Relaxed structures from a DFT study of a vacancy of O at the 180° domain wall on (010) in polar orthorhombic (Pca21) ZrO2

They can include metastable forms and reference structures, such as a clean host or a free molecule. Learned potentials proposed many of the starting structures, and made any amorphous part.

The defect with the wall at one place (O175Zr88), relaxed in r2SCAN+rVV10:
263
Lattice="5.0826 5.2714 0 -5.0826 5.2714 0 0.0003 -0.0006 55.8337" pbc="T T T"
O -1.287 1.564 0.063
O -3.828 6.344 0.064
O 1.254 6.344 0.063
O -1.287 6.835 0.063
Zr 0.018 2.655 1.255
Zr -2.522 5.254 1.256
Zr 2.56 5.254 1.256
Zr 0.018 7.926 1.255
O 1.274 1.636 2.534
O -1.267 3.671 2.532
O -3.809 4.239 2.532
O 1.274 4.239 2.532
O -1.268 6.273 2.534
O 3.815 6.273 2.533
O 1.274 6.908 2.533
O -1.267 8.942 2.532
Zr -2.552 2.655 3.81
Zr 2.531 2.655 3.81
Zr -0.01 5.255 3.81
Zr -0.01 10.527 3.81
O -1.247 1.565 5.003
O -3.789 6.345 5.003
O 1.294 6.346 5.003
O -1.247 6.837 5.003
O 1.375 3.748 5.149
O -1.167 4.163 5.149
O 3.916 4.163 5.149
O 1.375 9.019 5.149
Zr 0.079 2.529 6.29
Zr -2.462 5.382 6.29
Zr 2.621 5.382 6.291
Zr 0.079 7.8 6.291
O 1.812 1.888 7.326
O -0.729 6.023 7.326
O 4.353 6.023 7.326
O 1.812 7.159 7.326
O -0.779 3.402 7.912
O -3.321 4.51 7.912
O 1.762 4.51 7.912
O -0.779 8.673 7.912
Zr -2.523 2.782 8.973
Zr 2.559 2.782 8.973
Zr 0.018 5.129 8.973
Zr 0.018 10.401 8.973
O -1.235 1.44 9.987
O -3.776 6.471 9.987
O 1.307 6.471 9.987
O -1.235 6.712 9.987
O 1.306 3.842 10.335
O -1.235 4.07 10.335
O 3.847 4.07 10.335
O 1.306 9.113 10.335
Zr 0.028 2.484 11.349
Zr -2.514 5.427 11.349
Zr 2.569 5.427 11.348
Zr 0.028 7.756 11.348
O 1.842 1.927 12.358
O -0.7 5.985 12.358
O 4.383 5.985 12.358
O 1.842 7.198 12.358
O -0.7 3.349 13.038
O -3.241 4.563 13.038
O 1.841 4.563 13.038
O -0.7 8.62 13.038
Zr -2.515 2.792 14.046
Zr 2.568 2.792 14.046
Zr 0.026 5.12 14.046
Zr 0.026 10.391 14.046
O -1.238 1.434 15.06
O -3.779 6.477 15.06
O 1.304 6.477 15.061
O -1.238 6.706 15.06
O 1.304 3.835 15.409
O -1.237 4.077 15.409
O 3.846 4.077 15.409
O 1.304 9.106 15.408
Zr 0.014 2.494 16.423
Zr -2.527 5.418 16.423
Zr 2.556 5.418 16.423
Zr 0.014 7.766 16.423
O 1.756 1.873 17.484
O -0.785 6.038 17.485
O 4.298 6.038 17.484
O 1.756 7.145 17.485
O -0.737 3.388 18.069
O -3.278 4.524 18.069
O 1.804 4.524 18.069
O -0.737 8.659 18.069
Zr -2.469 2.747 19.105
Zr 2.614 2.747 19.105
Zr 0.072 5.164 19.104
Zr 0.072 10.436 19.105
O -1.176 1.528 20.247
O -3.718 6.384 20.247
O 1.365 6.384 20.247
O -1.176 6.799 20.247
O 1.286 3.709 20.393
O -1.256 4.202 20.392
O 3.827 4.202 20.392
O 1.286 8.981 20.392
Zr -0.021 2.621 21.585
Zr -2.562 5.291 21.585
Zr 2.52 5.291 21.585
Zr -0.021 7.892 21.585
O 1.262 1.603 22.863
O -1.279 3.639 22.862
O -3.82 4.273 22.862
O 1.262 4.273 22.862
O -1.279 6.308 22.863
O 3.804 6.308 22.863
O 1.262 6.875 22.863
O -1.279 8.91 22.862
Zr 0.005 0.02 24.139
Zr 0.005 5.291 24.139
Zr -2.536 7.892 24.139
Zr 2.546 7.892 24.139
O 1.24 3.71 25.332
O -1.301 4.201 25.332
O 3.781 4.201 25.332
O 1.24 8.982 25.332
O -1.383 1.527 25.479
O -3.924 6.384 25.479
O 1.159 6.385 25.479
O -1.383 6.799 25.479
Zr -0.088 2.748 26.619
Zr -2.629 5.164 26.619
Zr 2.453 5.164 26.619
Zr -0.088 8.019 26.619
O -1.824 3.386 27.653
O 3.258 3.385 27.653
O 0.717 4.526 27.653
O 0.718 9.797 27.654
O 0.767 1.876 28.243
O -1.776 6.035 28.244
O 3.308 6.036 28.242
O 0.766 7.147 28.243
Zr -0.029 0.148 29.302
Zr -0.029 5.418 29.302
Zr -2.57 7.764 29.302
Zr 2.512 7.764 29.302
O 1.223 3.837 30.312
O -1.318 4.073 30.315
O 3.765 4.074 30.313
O 1.224 9.109 30.314
O -1.317 1.432 30.665
O -3.859 6.481 30.667
O 1.224 6.48 30.666
O -1.317 6.702 30.667
Zr -0.041 2.794 31.677
Zr -2.584 5.118 31.676
Zr 2.5 5.119 31.675
Zr -0.041 8.065 31.677
O -1.866 3.343 32.682
O 3.213 3.341 32.674
O 0.673 4.571 32.675
O 0.671 9.842 32.676
O 0.68 1.932 33.375
O -1.869 5.979 33.376
O 3.223 5.98 33.369
O 0.678 7.206 33.374
Zr -0.034 0.165 34.374
Zr -0.039 5.428 34.376
Zr -2.573 7.754 34.374
Zr 2.506 7.751 34.379
O 1.226 3.855 35.365
O -1.31 4.061 35.376
O 3.772 4.056 35.357
O 1.231 9.131 35.368
O -1.317 1.415 35.743
O 1.224 6.481 35.749
O -1.313 6.696 35.746
O -3.866 6.51 35.767
Zr -0.034 2.789 36.733
Zr 2.511 5.1 36.731
Zr -0.027 8.064 36.732
Zr -2.584 5.135 36.756
O -1.869 3.334 37.72
O -4.417 4.605 37.727
O -1.861 8.592 37.714
O 0.702 4.503 37.765
O 3.231 5.956 38.433
O 0.698 7.194 38.423
O -1.844 5.969 38.453
Zr -0.029 0.146 39.436
Zr 0 5.435 39.449
Zr -2.542 7.741 39.435
Zr 2.563 7.736 39.435
O 1.253 3.852 40.423
O -1.286 4.05 40.423
O 3.79 4.042 40.428
O 1.261 9.116 40.416
O -3.824 6.492 40.726
O -1.29 1.393 40.829
O 1.262 6.489 40.803
O -1.28 6.673 40.822
Zr -0.014 2.798 41.777
Zr -2.556 5.111 41.782
Zr 2.532 5.1 41.802
Zr 0 8.065 41.788
O -1.85 3.336 42.784
O -4.394 4.58 42.775
O 0.691 4.567 42.788
O -1.841 8.603 42.794
O 0.702 1.926 43.471
O -1.853 5.963 43.498
O 3.229 5.966 43.506
O 0.693 7.208 43.497
Zr -0.012 0.159 44.489
Zr -0.013 5.431 44.491
Zr -2.552 7.741 44.49
Zr 2.531 7.746 44.491
O 1.251 3.853 45.478
O -1.289 4.05 45.482
O 3.795 4.05 45.483
O 1.251 9.127 45.478
O -1.287 1.416 45.862
O -3.833 6.49 45.857
O 1.252 6.49 45.864
O -1.29 6.686 45.864
Zr -0.01 2.795 46.852
Zr -2.553 5.111 46.851
Zr 2.531 5.11 46.851
Zr -0.01 8.066 46.851
O -1.841 3.34 47.855
O -4.382 4.566 47.855
O 0.701 4.566 47.855
O -1.841 8.611 47.856
O 0.694 1.931 48.551
O -1.848 5.973 48.552
O 3.235 5.974 48.551
O 0.693 7.204 48.553
Zr -0.021 0.155 49.552
Zr -0.021 5.426 49.552
Zr -2.562 7.75 49.552
Zr 2.52 7.75 49.552
O 1.243 3.841 50.563
O -1.298 4.064 50.563
O 3.785 4.064 50.563
O 1.243 9.113 50.563
O -1.299 1.436 50.915
O -3.84 6.47 50.915
O 1.243 6.47 50.915
O -1.299 6.707 50.916
Zr -0.01 2.78 51.926
Zr -2.551 5.125 51.926
Zr 2.532 5.125 51.926
Zr -0.01 8.052 51.926
O -1.755 3.398 52.987
O -4.296 4.507 52.987
O 0.787 4.507 52.987
O -1.755 8.669 52.987
O 0.736 1.886 53.575
O -1.805 6.019 53.575
O 3.277 6.019 53.575
O 0.736 7.157 53.575
Zr -0.071 0.109 54.609
Zr -0.071 5.38 54.609
Zr -2.613 7.797 54.609
Zr 2.469 7.797 54.609
O 1.176 3.746 55.751
O -1.365 4.161 55.751
O 3.718 4.161 55.752
O 1.176 9.017 55.75

The defect with the wall at one place (O175Zr88), relaxed in r2SCAN+rVV10:
263
Lattice="5.0826 5.2714 0 -5.0826 5.2714 0 0.0003 -0.0006 55.8337" pbc="T T T"
O -1.333 1.564 0.073
O -3.875 6.344 0.073
O 1.208 6.344 0.073
O -1.334 6.835 0.073
Zr -0.028 2.653 1.267
Zr -2.57 5.254 1.267
Zr 2.513 5.254 1.267
Zr -0.028 7.925 1.266
O 1.229 1.635 2.543
O -1.314 3.67 2.543
O -3.856 4.238 2.543
O 1.227 4.237 2.543
O -1.313 6.272 2.543
O 3.77 6.272 2.543
O 1.229 6.907 2.542
O -1.314 8.941 2.543
Zr 2.485 2.653 3.821
Zr -0.057 5.253 3.821
Zr 5.025 5.253 3.821
Zr 2.484 7.925 3.821
O -1.293 1.563 5.013
O -3.834 6.343 5.013
O 1.248 6.343 5.013
O -1.293 6.834 5.014
O 1.327 3.746 5.159
O -1.214 4.16 5.159
O 3.868 4.16 5.159
O 1.327 9.018 5.159
Zr 0.033 2.526 6.301
Zr -2.508 5.38 6.301
Zr 2.574 5.381 6.301
Zr 0.034 7.797 6.302
O 1.766 1.886 7.336
O -0.774 6.02 7.336
O 4.309 6.019 7.335
O 1.769 7.159 7.334
O -0.825 3.398 7.922
O -3.366 4.508 7.924
O 1.716 4.508 7.923
O -0.824 8.67 7.923
Zr -2.571 2.781 8.984
Zr 2.512 2.781 8.983
Zr -0.03 5.125 8.985
Zr -0.028 10.398 8.984
O -1.281 1.436 9.993
O -3.821 6.47 9.999
O 1.26 6.471 9.992
O -1.284 6.708 9.994
O 1.259 3.84 10.349
O -1.284 4.064 10.344
O 3.8 4.064 10.345
O 1.259 9.114 10.35
Zr -0.019 2.476 11.36
Zr -2.559 5.425 11.359
Zr 2.525 5.427 11.357
Zr -0.019 7.752 11.357
O -0.73 5.973 12.347
O 1.797 1.922 12.382
O 4.353 5.969 12.355
O 1.806 7.203 12.356
O -0.749 3.34 13.045
O -3.278 4.574 13.064
O 1.802 4.562 13.051
O -0.74 8.614 13.055
Zr -0.029 5.104 14.045
Zr -2.579 2.793 14.059
Zr 2.517 2.797 14.069
Zr -0.024 10.384 14.064
O -1.298 1.405 15.027
O 1.243 6.487 15.046
O -1.288 6.667 15.02
O -3.838 6.491 15.122
O 1.251 3.852 15.423
O -1.287 4.045 15.417
O 3.791 4.051 15.423
O 1.243 9.115 15.43
Zr -0.037 2.471 16.412
Zr -2.549 5.419 16.412
Zr 2.504 5.434 16.4
Zr -0.058 7.737 16.414
O -0.728 5.958 17.416
O 4.347 5.969 17.395
O 1.806 7.195 17.424
O -0.72 3.322 18.133
O 1.799 4.5 18.081
O -3.246 4.607 18.121
O -0.712 8.607 18.127
Zr -2.554 2.794 19.116
Zr 2.534 2.788 19.114
Zr -0.01 5.099 19.117
Zr 0.003 10.407 19.092
O -1.268 1.424 20.099
O -3.798 6.512 20.078
O 1.277 6.483 20.096
O -1.264 6.685 20.103
O 1.275 3.857 20.483
O -1.27 4.054 20.492
O 3.811 4.059 20.472
O 1.271 9.135 20.481
Zr -0.007 2.482 21.472
Zr -2.547 5.439 21.473
Zr 2.541 5.431 21.47
Zr -0.005 7.75 21.467
O 1.832 1.939 22.464
O -0.71 5.974 22.47
O 4.382 5.973 22.463
O 1.835 7.213 22.465
O -0.706 3.336 23.178
O -3.248 4.576 23.177
O 1.833 4.576 23.177
O -0.711 8.61 23.171
Zr -2.549 2.799 24.172
Zr 2.534 2.8 24.172
Zr -0.007 5.113 24.174
Zr -0.006 10.384 24.172
O -1.271 1.417 25.16
O -3.812 6.495 25.161
O 1.271 6.494 25.162
O -1.271 6.69 25.162
O 1.271 3.857 25.544
O -1.271 4.054 25.544
O 3.811 4.054 25.542
O 1.269 9.129 25.543
Zr -0.009 2.478 26.533
Zr -2.55 5.434 26.533
Zr 2.533 5.433 26.533
Zr -0.009 7.75 26.534
O 1.82 1.933 27.537
O -0.721 5.978 27.537
O 4.362 5.978 27.535
O 1.821 7.204 27.536
O -0.715 3.341 28.233
O -3.257 4.57 28.233
O 1.827 4.571 28.233
O -0.716 8.612 28.233
Zr -2.543 2.794 29.234
Zr 2.54 2.794 29.234
Zr -0.001 5.117 29.234
Zr -0.001 10.389 29.234
O -1.267 1.431 30.243
O -3.808 6.48 30.244
O 1.275 6.48 30.244
O -1.267 6.702 30.244
O 1.275 3.837 30.596
O -1.266 4.074 30.596
O 3.816 4.074 30.596
O 1.275 9.109 30.596
Zr -0.015 2.493 31.608
Zr -2.556 5.418 31.608
Zr 2.527 5.418 31.608
Zr -0.015 7.764 31.608
O 1.731 1.875 32.667
O -0.81 6.036 32.667
O 4.273 6.036 32.667
O 1.731 7.147 32.667
O -0.762 3.386 33.256
O -3.303 4.525 33.256
O 1.779 4.525 33.256
O -0.762 8.657 33.256
Zr -2.497 2.747 34.291
Zr 2.586 2.747 34.291
Zr 0.044 5.163 34.291
Zr 0.044 10.435 34.291
O -1.203 1.527 35.431
O -3.744 6.384 35.431
O 1.339 6.384 35.431
O -1.203 6.798 35.431
O 1.258 3.709 35.578
O -1.284 4.201 35.578
O 3.799 4.201 35.578
O 1.258 8.981 35.578
Zr -0.049 2.62 36.771
Zr -2.591 5.29 36.771
Zr 2.492 5.29 36.771
Zr -0.049 7.892 36.771
O 1.235 1.603 38.047
O -1.308 3.638 38.047
O -3.849 4.272 38.047
O 1.234 4.272 38.047
O -1.307 6.307 38.047
O 3.776 6.307 38.048
O 1.234 6.874 38.047
O -1.308 8.909 38.047
Zr 2.519 2.619 39.325
Zr -0.023 5.29 39.325
Zr 5.059 5.29 39.325
Zr 2.519 7.891 39.325
O 1.211 3.708 40.517
O -1.33 4.2 40.517
O 3.753 4.201 40.517
O 1.211 8.979 40.517
O -1.41 1.526 40.663
O -3.951 6.382 40.663
O 1.132 6.382 40.663
O -1.41 6.798 40.663
Zr -0.116 2.746 41.806
Zr -2.657 5.163 41.806
Zr 2.425 5.163 41.806
Zr -0.116 8.017 41.806
O -1.848 3.386 42.841
O 3.235 3.386 42.841
O 0.693 4.522 42.841
O 0.693 9.793 42.841
O 0.742 1.871 43.425
O -1.799 6.036 43.426
O 3.283 6.036 43.425
O 0.742 7.143 43.425
Zr -0.057 0.144 44.487
Zr -0.057 5.416 44.488
Zr -2.599 7.763 44.487
Zr 2.484 7.764 44.487
O 1.194 3.833 45.501
O -1.347 4.075 45.501
O 3.735 4.075 45.501
O 1.194 9.104 45.501
O -1.347 1.432 45.849
O -3.888 6.475 45.849
O 1.195 6.475 45.849
O -1.346 6.704 45.849
Zr -0.069 2.79 46.864
Zr -2.611 5.118 46.864
Zr 2.472 5.118 46.864
Zr -0.069 8.061 46.864
O -1.884 3.346 47.872
O 3.198 3.346 47.872
O 0.657 4.561 47.872
O 0.657 9.832 47.872
O 0.657 1.925 48.552
O -1.884 5.982 48.552
O 3.199 5.982 48.552
O 0.657 7.196 48.552
Zr -0.07 0.153 49.562
Zr -0.07 5.425 49.562
Zr -2.611 7.753 49.562
Zr 2.472 7.753 49.562
O 1.193 3.839 50.574
O -1.348 4.068 50.574
O 3.734 4.068 50.575
O 1.193 9.111 50.574
O -1.348 1.438 50.923
O -3.889 6.469 50.923
O 1.193 6.469 50.923
O -1.348 6.71 50.923
Zr -0.059 2.78 51.938
Zr -2.601 5.127 51.938
Zr 2.482 5.127 51.938
Zr -0.059 8.051 51.938
O -1.804 3.399 52.998
O -4.345 4.508 52.998
O 0.738 4.508 52.998
O -1.804 8.67 52.998
O 0.689 1.886 53.584
O -1.852 6.021 53.584
O 3.23 6.02 53.584
O 0.689 7.157 53.584
Zr 2.422 2.526 54.62
Zr -0.119 5.38 54.62
Zr 4.963 5.38 54.62
Zr 2.422 7.798 54.62
O 1.127 3.745 55.761
O -1.414 4.161 55.761
O 3.669 4.161 55.761
O 1.127 9.017 55.76

The defect with the wall at one place (O175Zr88), relaxed in r2SCAN+rVV10:
263
Lattice="5.0826 5.2714 0 -5.0826 5.2714 0 0.0003 -0.0006 55.8337" pbc="T T T"
O -1.296 1.565 0.065
O -3.837 6.345 0.065
O 1.245 6.345 0.065
O -1.296 6.836 0.065
Zr 0.01 2.655 1.257
Zr -2.531 5.255 1.258
Zr 2.551 5.255 1.258
Zr 0.01 7.926 1.257
O 1.267 1.637 2.535
O -1.274 3.672 2.534
O -3.816 4.239 2.534
O 1.267 4.239 2.534
O -1.274 6.274 2.534
O 3.809 6.274 2.534
O 1.267 6.908 2.535
O -1.274 8.943 2.534
Zr -2.558 2.655 3.812
Zr 2.525 2.655 3.812
Zr -0.016 5.256 3.812
Zr 5.066 5.256 3.812
O -1.251 1.566 5.004
O -3.793 6.345 5.004
O 1.29 6.345 5.004
O -1.252 6.837 5.004
O 1.369 3.748 5.15
O -1.172 4.163 5.15
O 3.911 4.163 5.15
O 1.37 9.019 5.15
Zr 0.076 2.529 6.292
Zr -2.466 5.383 6.292
Zr 2.617 5.383 6.292
Zr 0.076 7.8 6.292
O 1.809 1.889 7.327
O -0.732 6.023 7.327
O 4.35 6.023 7.327
O 1.809 7.16 7.327
O -0.781 3.402 7.913
O -3.323 4.51 7.913
O 1.76 4.51 7.913
O -0.782 8.674 7.913
Zr -2.525 2.783 8.974
Zr 2.557 2.783 8.974
Zr 0.016 5.13 8.974
Zr 0.016 10.401 8.974
O -1.236 1.441 9.988
O -3.777 6.472 9.988
O 1.306 6.472 9.988
O -1.236 6.712 9.988
O 1.305 3.843 10.337
O -1.236 4.07 10.337
O 3.846 4.07 10.337
O 1.305 9.114 10.337
Zr 0.027 2.485 11.351
Zr -2.514 5.429 11.35
Zr 2.569 5.428 11.35
Zr 0.027 7.756 11.351
O 1.843 1.929 12.359
O -0.699 5.985 12.359
O 4.384 5.985 12.359
O 1.843 7.2 12.359
O -0.698 3.35 13.039
O -3.24 4.564 13.039
O 1.843 4.564 13.039
O -0.698 8.621 13.04
Zr -2.514 2.794 14.048
Zr 2.569 2.794 14.048
Zr 0.028 5.122 14.049
Zr 0.028 10.393 14.048
O -1.236 1.436 15.061
O -3.777 6.48 15.062
O 1.306 6.48 15.061
O -1.236 6.707 15.061
O 1.306 3.838 15.411
O -1.235 4.078 15.41
O 3.847 4.078 15.41
O 1.306 9.109 15.41
Zr 0.017 2.496 16.424
Zr -2.524 5.421 16.424
Zr 2.559 5.42 16.424
Zr 0.017 7.768 16.424
O 1.763 1.878 17.486
O -0.779 6.04 17.483
O 4.305 6.038 17.483
O 1.762 7.15 17.483
O -0.731 3.391 18.07
O -3.273 4.529 18.072
O 1.81 4.528 18.073
O -0.731 8.662 18.073
Zr -2.467 2.752 19.105
Zr 2.618 2.753 19.108
Zr 0.075 5.167 19.105
Zr 0.075 10.438 19.108
O -1.17 1.53 20.238
O 1.37 6.389 20.245
O -1.17 6.801 20.246
O -3.714 6.39 20.254
O 1.29 3.716 20.399
O -1.252 4.202 20.392
O 3.83 4.204 20.397
O 1.289 8.986 20.394
Zr -0.014 2.614 21.582
Zr -2.551 5.297 21.587
Zr 2.522 5.298 21.586
Zr -0.012 7.893 21.588
O 3.817 6.316 22.845
O 1.265 1.607 22.877
O -1.261 3.65 22.859
O -3.805 4.281 22.866
O 1.287 4.273 22.881
O -1.27 6.318 22.858
O 1.276 6.881 22.858
O -1.258 8.922 22.873
Zr 0.001 0.021 24.134
Zr -2.525 2.639 24.134
Zr 2.549 2.642 24.137
Zr -0.004 5.279 24.143
O -1.301 4.217 25.332
O 3.779 4.214 25.338
O 1.24 8.973 25.334
O 1.235 3.686 25.357
O -1.388 1.538 25.452
O -3.952 6.374 25.511
O 1.15 6.356 25.485
O -1.386 6.819 25.475
Zr -0.07 2.687 26.646
Zr -2.628 5.188 26.633
Zr 2.454 5.162 26.624
Zr -0.07 8.001 26.613
O -1.759 3.407 27.671
O 0.809 4.405 27.731
O -4.311 4.522 27.674
O -1.748 8.676 27.671
O -1.717 6.06 28.229
O 3.448 6.091 28.153
O 0.861 7.077 28.182
Zr -0.02 0.113 29.296
Zr -0.01 5.403 29.305
Zr -2.572 7.759 29.268
Zr 2.551 7.759 29.289
O 1.229 3.809 30.334
O -1.31 4.079 30.314
O 3.766 4.085 30.322
O 1.24 9.071 30.309
O -3.841 6.458 30.578
O 1.235 6.457 30.645
O -1.316 1.421 30.659
O -1.309 6.703 30.66
Zr -0.041 2.785 31.666
Zr -2.576 5.12 31.665
Zr 2.507 5.107 31.681
Zr -0.033 8.053 31.666
O -1.852 3.344 32.671
O -4.395 4.572 32.66
O 0.687 4.558 32.681
O -1.843 8.613 32.685
O 0.712 1.914 33.34
O -1.844 5.976 33.361
O 3.241 5.981 33.365
O 0.701 7.196 33.359
Zr -0.021 0.154 34.365
Zr -0.022 5.429 34.37
Zr -2.561 7.744 34.369
Zr 2.521 7.747 34.368
O 1.239 3.849 35.359
O -1.302 4.052 35.36
O 3.782 4.053 35.362
O 1.239 9.124 35.356
O -1.3 1.416 35.738
O -3.845 6.488 35.734
O 1.24 6.49 35.74
O -1.302 6.686 35.741
Zr -0.025 2.796 36.73
Zr -2.567 5.11 36.73
Zr 2.517 5.109 36.73
Zr -0.024 8.068 36.73
O -1.864 3.333 37.726
O -4.404 4.572 37.726
O 0.678 4.572 37.726
O -1.863 8.605 37.727
O 0.679 1.935 38.434
O -1.863 5.969 38.435
O 3.22 5.97 38.434
O 0.678 7.208 38.436
Zr -0.024 0.161 39.432
Zr -0.024 5.433 39.432
Zr -2.565 7.745 39.432
Zr 2.517 7.745 39.432
O 1.239 3.857 40.419
O -1.302 4.049 40.419
O 3.781 4.049 40.419
O 1.239 9.128 40.419
O -1.302 1.413 40.804
O -3.844 6.493 40.804
O 1.239 6.493 40.804
O -1.302 6.685 40.804
Zr -0.025 2.797 41.791
Zr -2.566 5.109 41.791
Zr 2.517 5.109 41.791
Zr -0.025 8.069 41.791
O -1.866 3.333 42.787
O -4.407 4.573 42.787
O 0.676 4.573 42.787
O -1.865 8.605 42.787
O 0.675 1.937 43.498
O -1.866 5.969 43.498
O 3.217 5.969 43.498
O 0.675 7.209 43.498
Zr -0.026 0.161 44.494
Zr -0.026 5.433 44.494
Zr -2.567 7.745 44.494
Zr 2.515 7.745 44.494
O 1.238 3.856 45.483
O -1.304 4.051 45.483
O 3.779 4.051 45.483
O 1.238 9.128 45.483
O -1.304 1.416 45.865
O -3.845 6.491 45.865
O 1.238 6.491 45.865
O -1.304 6.687 45.865
Zr -0.025 2.796 46.854
Zr -2.566 5.111 46.854
Zr 2.517 5.111 46.854
Zr -0.025 8.067 46.854
O -1.856 3.34 47.857
O -4.397 4.567 47.857
O 0.685 4.567 47.857
O -1.856 8.612 47.857
O 0.679 1.933 48.554
O -1.862 5.974 48.554
O 3.221 5.974 48.554
O 0.68 7.205 48.554
Zr -0.034 0.156 49.555
Zr -0.034 5.428 49.555
Zr -2.576 7.751 49.555
Zr 2.507 7.751 49.555
O 1.231 3.843 50.564
O -1.311 4.065 50.564
O 3.772 4.065 50.564
O 1.231 9.114 50.564
O -1.311 1.436 50.917
O -3.853 6.472 50.918
O 1.23 6.471 50.917
O -1.311 6.708 50.917
Zr -0.022 2.781 51.928
Zr -2.563 5.127 51.929
Zr 2.519 5.127 51.929
Zr -0.022 8.053 51.928
O -1.768 3.398 52.987
O -4.31 4.51 52.988
O 0.773 4.51 52.988
O -1.769 8.67 52.987
O 0.724 1.888 53.577
O -1.817 6.02 53.577
O 3.265 6.02 53.577
O 0.724 7.159 53.577
Zr -0.082 0.111 54.611
Zr -0.082 5.382 54.611
Zr -2.624 7.798 54.611
Zr 2.459 7.798 54.611
O 1.165 3.747 55.751
O -1.376 4.162 55.751
O 3.706 4.162 55.752
O 1.165 9.018 55.751
